Relaxed crystal structures

CaHg2O2 (R-3m), relaxed in r2SCAN+rVV10:
{"group": "R-3m", "cell": {"a": 3.526, "c": 26.656}, "sites": [["Ca", "3b", 0, 0, 0.5], ["Hg", "6c", 0, 0, 0.0482], ["O", "6c", 0, 0, 0.1231]]}

CaHg2O2 (C2/m), relaxed in r2SCAN+rVV10:
{"group": "C2/m", "cell": {"a": 5.977, "b": 3.56, "c": 8.302, "beta": 81.31}, "sites": [["Ca", "2a", 0, 0, 0], ["Hg", "4i", 0.4302, 0, 0.3607], ["O", "4i", 0.3011, 0, 0.1468]]}

SrHg2O2 (C2/m), relaxed in r2SCAN+rVV10:
{"group": "C2/m", "cell": {"a": 6.245, "b": 3.816, "c": 8.335, "beta": 79.67}, "sites": [["Sr", "2a", 0, 0, 0], ["Hg", "4i", 0.4244, 0, 0.3665], ["O", "4i", 0.2963, 0, 0.1583]]}

BaHg2O2 (C2/m), relaxed in r2SCAN+rVV10:
{"group": "C2/m", "cell": {"a": 6.475, "b": 4.147, "c": 8.363, "beta": 77.37}, "sites": [["Ba", "2a", 0, 0, 0], ["Hg", "4i", 0.4193, 0, 0.3729], ["O", "4i", 0.2921, 0, 0.1709]]}

SrHg2O2 (C2/m), relaxed in r2SCAN+rVV10:
{"group": "C2/m", "cell": {"a": 6.456, "b": 3.729, "c": 8.996, "beta": 76.06}, "sites": [["Sr", "2a", 0, 0, 0], ["Hg", "4i", 0.1169, 0, 0.3627], ["O", "4i", 0.2911, 0, 0.1456]]}

BaHg2O2 (C2/m), relaxed in r2SCAN:
{"group": "C2/m", "cell": {"a": 6.745, "b": 4.152, "c": 8.641, "beta": 85.15}, "sites": [["Ba", "2a", 0, 0, 0], ["Hg", "4i", 0.4267, 0, 0.3675], ["O", "4i", 0.3177, 0, 0.1576]]}

BaHg2O2 (Cmcm), relaxed in r2SCAN+rVV10:
{"group": "Cmcm", "cell": {"a": 4.019, "b": 6.294, "c": 16.896}, "sites": [["Ba", "4c", 0, 0.6381, 0.25], ["Hg", "8f", 0, 0.1138, 0.063], ["O", "8f", 0, 0.2957, 0.1626]]}

BaHg2O2 (C2/m), relaxed in r2SCAN+rVV10:
{"group": "C2/m", "cell": {"a": 6.913, "b": 3.97, "c": 9.297, "beta": 73.76}, "sites": [["Ba", "2a", 0, 0, 0], ["Hg", "4i", 0.1143, 0, 0.3652], ["O", "4i", 0.2829, 0, 0.1518]]}
